Relaxed crystal structures

LiGaTe2 (I-42d), relaxed in r2SCAN+D4:
{"group": "I-42d", "cell": {"a": 6.337, "c": 11.778}, "sites": [["Ga", "4a", 0, 0, 0], ["Li", "4b", 0, 0, 0.5], ["Te", "8d", 0.2346, 0.25, 0.125]]}

Ga2Te3 (Cc), relaxed in r2SCAN+D4:
{"group": "Cc", "cell": {"a": 7.245, "b": 12.669, "c": 7.219, "beta": 108.82}, "sites": [["Ga", "4a", 0.0285, 0.4138, 0.0037], ["Ga", "4a", 0, 0.75, 0], ["Te", "4a", 0.3605, 0.0775, 0.1166], ["Te", "4a", 0.4002, 0.4174, 0.1442], ["Te", "4a", 0.3894, 0.7373, 0.1118]]}

LiGaTe2 (Pna21), relaxed in r2SCAN+D4:
{"group": "Pna2_1", "cell": {"a": 7.449, "b": 8.912, "c": 7.151}, "sites": [["Ga", "4a", 0.0737, 0.1263, 0], ["Li", "4a", 0.0891, 0.6212, 0.9977], ["Te", "4a", 0.0672, 0.1205, 0.3681], ["Te", "4a", 0.0924, 0.6326, 0.381]]}

LiGaTe2 (P41212), relaxed in r2SCAN+D4:
{"group": "P4_12_12", "cell": {"a": 7.332, "c": 9.188}, "sites": [["Ga", "4a", 0.1741, 0.1741, 0], ["Li", "4a", 0.8274, 0.8274, 0], ["Te", "8b", 0.3138, 0.2969, 0.7591]]}

LiGaTe2 (P-42c), relaxed in r2SCAN+D4:
{"group": "P-42c", "cell": {"a": 6.288, "c": 11.851}, "sites": [["Ga", "2e", 0, 0, 0], ["Ga", "2b", 0.5, 0, 0.25], ["Li", "2f", 0.5, 0.5, 0], ["Li", "2d", 0, 0.5, 0.25], ["Te", "8n", 0.2547, 0.2402, 0.1235]]}

GaAlTe2 (Pna21), relaxed in r2SCAN+D4:
{"group": "Pna2_1", "cell": {"a": 6.817, "b": 10.877, "c": 6.68}, "sites": [["Al", "4a", 0.0698, 0.126, 0], ["Ga", "4a", 0.0198, 0.6242, -0.0536], ["Te", "4a", 0.0453, 0.0953, 0.3909], ["Te", "4a", 0.0601, 0.6543, 0.3982]]}

GaAlTe2 (Cm), relaxed in r2SCAN+D4:
{"group": "Cm", "cell": {"a": 17.917, "b": 4.092, "c": 10.689, "beta": 106.58}, "sites": [["Al", "2a", 0.064, 0, 0.084], ["Ga", "2a", 0.9376, 0, 0.9124], ["Al", "2a", 0.2563, 0, 0.6994], ["Al", "2a", 0.7428, 0, 0.2927], ["Ga", "2a", 0.3564, 0, 0.5819], ["Ga", "2a", 0.6428, 0, 0.4104], ["Te", "2a", 0.0437, 0, 0.3207], ["Te", "2a", 0.9541, 0, 0.6702], ["Te", "2a", 0.3403, 0, 0.3241], ["Te", "2a", 0.658, 0, 0.6661], ["Te", "2a", 0.3456, 0, 0.9423], ["Te", "2a", 0.6524, 0, 0.0474]]}

Li2Ga2Te3 (C2/m), relaxed in r2SCAN+D4:
{"group": "C2/m", "cell": {"a": 7.233, "b": 12.578, "c": 8.477, "beta": 106.16}, "sites": [["Li", "2a", 0, 0, 0], ["Li", "2d", 0, 0.5, 0.5], ["Li", "4g", 0, 0.3104, 0], ["Ga", "8j", 0.05, 0.1645, 0.6472], ["Te", "4i", 0.2654, 0, 0.7787], ["Te", "8j", 0.2473, 0.3386, 0.7685]]}
